Relaxed structures from a DFT study of Cl on C's site next to Si on C's site in SiC (P63mc); 4H polytype

They can include metastable forms, forms that only their symmetry keeps from distorting, and reference structures, such as a clean host or a free molecule. Many lattices were held, and may come from another functional. Learned potentials proposed many of the starting structures, and made any amorphous part.

A supercell with the defect (46 C, 1 Cl and 49 Si atoms, charge +1), relaxed in r2SCAN:
96
Lattice="9.2337 5.3311 0 -9.2337 5.3311 0 0 5.3311 10.0772" pbc="T T T"
Si 1.543 2.667 0.011
Si -6.126 5.319 0.008
Si -3.088 5.369 0.005
Si 0.015 5.367 0.006
Si -4.663 7.992 0.047
Si -1.532 7.976 0.025
Si 1.57 7.969 0.007
Si 4.599 8.008 0.027
Si -1.533 3.047 0.125
Si 3.054 5.297 0.057
Si 0.321 10.481 0.131
Si 5.579 4.993 0.229
C -1.537 2.671 1.903
C 1.537 2.661 1.893
C -6.164 5.328 1.885
C -3.08 5.337 1.892
C 0.01 5.342 1.883
C 3.036 5.339 1.931
C 6.169 5.344 1.937
C -4.646 7.962 1.917
C -1.525 8.001 1.894
C 1.544 7.994 1.893
C 4.616 7.994 1.893
C 0.022 10.654 1.916
Si 0.012 1.779 2.524
Si -4.635 4.438 2.494
Si 1.535 4.443 2.53
Si 4.585 4.429 2.488
Si -1.519 4.464 2.497
Si -6.16 7.089 2.541
Si -3.088 7.131 2.492
Si 0.013 7.109 2.521
Si 3.071 7.098 2.533
Si 6.151 7.11 2.527
Si -1.536 9.78 2.515
Si 1.567 9.754 2.543
C -1.497 4.426 4.361
C 1.552 4.427 4.412
C -6.162 7.101 4.427
C 0.007 7.108 4.411
C 3.08 7.106 4.419
C 6.156 7.114 4.415
C -3.073 7.157 4.361
C -4.62 9.771 4.406
C -1.531 9.794 4.398
C 1.544 9.767 4.422
C 4.584 9.756 4.361
C 0.004 12.436 4.407
Si -3.077 5.338 4.776
Si 0.032 5.321 4.988
Si 3.088 5.327 5.029
Si -7.694 7.991 5.043
Si -4.625 8.009 5.025
Si -1.531 8.029 4.981
Si 1.55 7.995 5.037
Si 4.617 7.993 5.037
Si 7.699 7.989 5.027
Si -3.086 10.663 5.025
Si 0.007 10.667 5.03
Si 3.076 10.664 5.043
C 0.11 5.32 6.898
C 4.583 7.934 6.929
C 1.546 7.999 6.925
C -4.653 8.067 6.921
C -1.491 8.103 6.896
Si 6.108 10.634 6.936
C -6.151 10.663 6.916
C -3.074 10.661 6.921
C 0.007 10.669 6.915
C 3.009 10.662 6.931
C -1.494 13.263 6.919
C 1.538 13.331 6.93
Si -1.315 6.354 7.27
Si 1.602 6.234 7.544
Si -3.091 8.9 7.546
Si 0.046 8.935 7.543
Si 0.006 14.202 7.55
Si 6.165 8.614 7.646
Si -6.179 8.922 7.555
Si 3.077 8.885 7.567
Si -4.631 11.515 7.557
Si -1.521 11.514 7.551
Si 1.504 11.559 7.561
Si 4.388 11.696 7.647
C 1.573 6.226 9.444
C -3.1 8.902 9.446
C 0.03 8.92 9.444
C 3.048 8.87 9.446
C 0.006 14.194 9.448
Cl -1.521 6.234 9.499
C 6.156 8.769 9.495
C -6.159 8.89 9.452
C -4.63 11.543 9.454
C -1.537 11.548 9.451
C 1.532 11.551 9.452
C 4.521 11.604 9.497

A supercell with the defect (46 C, 1 Cl and 49 Si atoms, charge +1), relaxed in HSE06:
96
Lattice="9.2337 5.3311 0 -9.2337 5.3311 0 0 5.3311 10.0772" pbc="T T T"
Si 1.544 2.669 0.011
Si -6.126 5.319 0.007
Si -3.089 5.369 0.005
Si 0.015 5.368 0.006
Si -4.663 7.987 0.046
Si -1.532 7.975 0.026
Si 1.57 7.969 0.007
Si 4.598 8.009 0.027
Si -1.532 3.047 0.124
Si 3.05 5.3 0.056
Si 0.322 10.482 0.131
Si 5.582 4.995 0.227
C -1.537 2.672 1.903
C 1.537 2.661 1.892
C -6.165 5.329 1.884
C -3.08 5.337 1.894
C 0.01 5.341 1.883
C 3.038 5.338 1.93
C 6.167 5.343 1.938
C -4.645 7.964 1.916
C -1.525 8.001 1.895
C 1.543 7.994 1.893
C 4.615 7.994 1.894
C 0.022 10.654 1.916
Si 0.012 1.779 2.524
Si -4.636 4.438 2.492
Si 1.536 4.443 2.529
Si 4.585 4.429 2.493
Si -1.518 4.464 2.498
Si -6.16 7.089 2.54
Si -3.088 7.132 2.491
Si 0.013 7.109 2.521
Si 3.071 7.098 2.532
Si 6.15 7.11 2.527
Si -1.537 9.781 2.515
Si 1.567 9.753 2.544
C -1.497 4.426 4.362
C 1.552 4.426 4.411
C -6.162 7.1 4.427
C 0.007 7.108 4.412
C 3.08 7.105 4.419
C 6.156 7.113 4.415
C -3.073 7.157 4.361
C -4.621 9.77 4.408
C -1.531 9.794 4.398
C 1.544 9.767 4.423
C 4.583 9.755 4.36
C 0.004 12.436 4.407
Si -3.078 5.338 4.772
Si 0.032 5.321 4.988
Si 3.088 5.327 5.028
Si -7.694 7.991 5.042
Si -4.625 8.008 5.026
Si -1.531 8.029 4.981
Si 1.55 7.995 5.037
Si 4.617 7.993 5.037
Si 7.698 7.988 5.027
Si -3.085 10.663 5.024
Si 0.007 10.667 5.03
Si 3.077 10.664 5.043
C 0.112 5.32 6.899
C 4.583 7.933 6.929
C 1.547 8 6.926
C -4.653 8.067 6.922
C -1.491 8.104 6.897
Si 6.105 10.632 6.936
C -6.151 10.663 6.916
C -3.074 10.661 6.921
C 0.007 10.669 6.914
C 3.008 10.662 6.931
C -1.494 13.262 6.919
C 1.538 13.331 6.93
Si -1.313 6.355 7.266
Si 1.603 6.234 7.545
Si -3.091 8.9 7.547
Si 0.047 8.936 7.543
Si 6.165 8.611 7.649
Si -6.179 8.923 7.554
Si 3.078 8.885 7.567
Si -4.631 11.514 7.556
Si -1.52 11.513 7.551
Si 1.504 11.559 7.56
Si 4.385 11.698 7.65
Si 0.006 14.202 7.55
C 1.574 6.227 9.444
C -3.1 8.903 9.447
C 0.03 8.921 9.444
C 3.05 8.871 9.447
C 0.006 14.194 9.449
Cl -1.517 6.236 9.498
C 6.154 8.768 9.498
C -6.16 8.89 9.452
C -4.63 11.541 9.453
C -1.537 11.547 9.451
C 1.531 11.552 9.45
C 4.52 11.603 9.5

A supercell with the defect (46 C, 1 Cl and 49 Si atoms, charge +1), relaxed in PBEsol:
96
Lattice="9.2337 5.3311 0 -9.2337 5.3311 0 0 5.3311 10.0772" pbc="T T T"
Si 1.544 2.67 0.01
Si -6.132 5.312 0.009
Si 3.019 5.311 0.045
Si -3.08 5.354 0.013
Si 0.003 5.359 0.011
Si -4.665 7.957 0.034
Si -1.528 7.97 0.028
Si 1.563 7.979 0.01
Si 4.597 8.011 0.03
Si 0.357 10.458 0.148
Si -1.532 3.157 0.165
Si 5.725 5.071 0.153
C -1.543 2.655 1.92
C 1.533 2.66 1.892
C -6.163 5.333 1.884
C -3.09 5.342 1.902
C 0.02 5.346 1.888
C 3.055 5.327 1.916
C 6.144 5.328 1.919
C -4.647 7.984 1.903
C -1.524 7.997 1.895
C 1.543 7.991 1.895
C 4.614 7.992 1.895
C 0.014 10.654 1.925
Si 0.005 1.773 2.526
Si -4.637 4.439 2.492
Si 1.537 4.44 2.526
Si 4.584 4.427 2.527
Si -1.519 4.46 2.479
Si -6.163 7.092 2.537
Si -3.09 7.132 2.487
Si 0.015 7.107 2.527
Si 3.072 7.096 2.529
Si 6.148 7.107 2.527
Si -1.537 9.777 2.513
Si 1.565 9.755 2.538
C -1.494 4.427 4.357
C 1.554 4.427 4.41
C -6.16 7.1 4.424
C 0.005 7.11 4.417
C 3.079 7.102 4.416
C 6.154 7.108 4.414
C -3.075 7.159 4.359
C -4.618 9.77 4.416
C -1.534 9.795 4.396
C 1.545 9.766 4.42
C 4.582 9.751 4.362
C 0.006 12.437 4.409
Si -3.074 5.337 4.759
Si 0.028 5.322 4.991
Si 3.083 5.328 5.032
Si -7.694 7.991 5.041
Si -4.625 8 5.029
Si -1.533 8.028 4.987
Si 1.55 7.996 5.036
Si 4.616 7.99 5.036
Si 7.698 7.992 5.021
Si -3.081 10.664 5.031
Si 0.008 10.667 5.027
Si 3.076 10.661 5.041
C 0.111 5.316 6.902
C 4.578 7.929 6.928
C 1.55 7.999 6.924
C -4.655 8.064 6.921
C -1.494 8.106 6.9
Si 6.099 10.629 6.929
C -6.152 10.66 6.916
C -3.076 10.658 6.922
C 0.004 10.668 6.911
C 3.004 10.659 6.93
C -1.496 13.262 6.915
C 1.537 13.33 6.928
Si -1.318 6.352 7.285
Si 1.6 6.235 7.546
Si 0.049 8.933 7.543
Si 0.002 14.201 7.549
Si 6.161 8.603 7.645
Si -6.183 8.92 7.555
Si -3.094 8.895 7.55
Si 3.079 8.886 7.568
Si -4.631 11.51 7.556
Si -1.522 11.512 7.551
Si 1.498 11.56 7.558
Si 4.377 11.695 7.649
C 1.576 6.234 9.44
C -6.159 8.885 9.448
C -3.121 8.897 9.44
C 0.049 8.919 9.433
C -1.54 11.551 9.446
C -0.001 14.183 9.443
Cl -1.522 6.245 9.522
C 6.142 8.774 9.507
C 3.067 8.882 9.456
C -4.626 11.537 9.452
C 1.524 11.559 9.45
C 4.521 11.584 9.511

A supercell with the defect (46 C, 1 Cl and 49 Si atoms, charge +1), relaxed in RPBE:
96
Lattice="9.2337 5.3311 0 -9.2337 5.3311 0 0 5.3311 10.0772" pbc="T T T"
Si 1.543 2.669 0.01
Si -6.131 5.312 0.008
Si -3.075 5.349 0.016
Si 3.017 5.311 0.043
Si -0.002 5.355 0.014
Si -4.664 7.955 0.033
Si -1.528 7.969 0.027
Si 1.562 7.978 0.01
Si 4.597 8.011 0.03
Si 5.739 5.08 0.146
Si 0.348 10.463 0.144
Si -1.533 3.205 0.184
C -1.544 2.646 1.925
C 1.533 2.66 1.893
C -6.164 5.333 1.884
C -3.095 5.344 1.906
C 0.024 5.348 1.892
C 3.057 5.326 1.915
C 6.143 5.325 1.916
C -4.646 7.985 1.902
C -1.524 7.996 1.895
C 1.543 7.992 1.895
C 4.614 7.991 1.895
C 0.014 10.653 1.924
Si 0.005 1.772 2.527
Si -4.638 4.438 2.494
Si 1.537 4.44 2.527
Si 4.584 4.426 2.528
Si -1.52 4.459 2.47
Si -6.164 7.092 2.536
Si -3.091 7.132 2.489
Si 0.016 7.107 2.528
Si 3.072 7.095 2.529
Si 6.148 7.105 2.528
Si -1.538 9.775 2.514
Si 1.565 9.754 2.538
C -1.494 4.427 4.353
C 1.554 4.427 4.411
C -6.159 7.099 4.423
C 0.005 7.11 4.418
C 3.079 7.101 4.416
C 6.153 7.107 4.414
C -3.075 7.16 4.36
C 4.581 9.749 4.363
C -4.618 9.771 4.416
C -1.535 9.795 4.396
C 1.544 9.766 4.42
C 0.007 12.436 4.41
Si -3.073 5.335 4.757
Si 0.026 5.321 4.989
Si 3.083 5.328 5.033
Si -7.693 7.99 5.041
Si -4.625 7.999 5.029
Si -1.533 8.028 4.988
Si 1.55 7.995 5.036
Si 4.615 7.989 5.036
Si 7.698 7.993 5.018
Si -3.081 10.664 5.032
Si 0.008 10.667 5.028
Si 3.076 10.66 5.041
C 0.11 5.315 6.901
C 4.578 7.929 6.928
C 1.55 7.998 6.923
C -4.654 8.063 6.92
C -1.495 8.105 6.9
Si 6.099 10.628 6.924
C -6.152 10.659 6.917
C -3.075 10.657 6.923
C 0.004 10.667 6.912
C 3.004 10.658 6.93
C -1.497 13.264 6.914
C 1.537 13.329 6.929
Si -1.321 6.35 7.283
Si 1.599 6.234 7.545
Si 0.049 8.931 7.544
Si 0.002 14.2 7.549
Si 6.161 8.607 7.643
Si -6.182 8.918 7.555
Si -3.094 8.893 7.551
Si 3.079 8.885 7.568
Si -4.63 11.51 7.557
Si -1.522 11.513 7.55
Si 1.499 11.559 7.56
Si 4.38 11.693 7.647
C 1.574 6.233 9.44
C -6.16 8.885 9.449
C -3.126 8.893 9.436
C 0.053 8.915 9.429
C -1.54 11.555 9.444
C 0 14.183 9.443
Cl -1.521 6.246 9.52
C 6.142 8.777 9.507
C 3.068 8.881 9.456
C -4.624 11.536 9.453
C 1.523 11.558 9.451
C 4.523 11.582 9.51
